Relaxed surfaces of LiHf2FO4 (Cmcm)

Miller indices refer to the conventional cell with roughly a = 3.9 Å, b = 10.3 Å, c = 10.5 Å. A slab's termination, or an adsorbate's site, needn't be the most stable one. Unless it was free, the lattice is the bulk crystal's, which may come from another functional.

A (001) slab (4 F, 8 Hf, 4 Li and 16 O atoms), relaxed in r2SCAN:
32
Lattice="3.9041 0 0 0 10.5393 0 0 0 25.5604" pbc="T T F"
F 1.952 7.909 7.757
Li 0 8.522 7.909
O 1.952 4.881 8.859
O 0 10.024 9.047
O 1.952 1.928 9.412
Hf 1.952 6.717 9.517
O 0 7.339 9.549
Hf 0 1.355 9.69
Hf 1.952 3.887 10.551
O 0 3.265 10.686
Hf 0 9.084 10.859
O 1.952 8.492 10.955
O 1.952 5.723 11.284
O 0 0.481 11.421
F 1.952 2.995 12.676
Li 1.952 7 12.674
Li 0 1.731 12.887
F 0 8.265 12.884
O 1.952 5.751 14.139
O 0 0.453 14.276
O 0 3.222 14.606
Hf 1.952 3.814 14.701
O 1.952 8.535 14.874
Hf 0 9.156 15.009
Hf 1.952 6.625 15.871
Hf 0 1.447 16.043
O 1.952 2.069 16.012
O 0 7.198 16.149
O 1.952 4.754 16.514
O 0 10.151 16.702
Li 1.952 3.252 17.652
F 0 2.64 17.803

A (001) slab (2 F, 4 Hf, 2 Li and 8 O atoms), relaxed in r2SCAN with the first 6 atoms held:
16
Lattice="3.9041 0 0 1.9521 5.2696 0 0 0 24.1046" pbc="T T F"
Hf 1.952 3.854 10.729
O 3.904 3.24 10.811
O 3.904 0.479 11.324
Li 3.904 1.702 12.78
F 1.952 2.997 12.78
O 3.904 0.479 14.236
F 3.904 2.517 7.701
Li 1.952 3.201 7.846
O 1.952 4.779 8.924
Hf 3.904 1.41 9.529
O 1.952 2.018 9.478
O 3.904 3.247 14.768
Hf 1.952 3.837 14.915
Hf 3.904 1.387 15.945
O 1.952 2.001 16.134
O 1.952 4.83 16.617
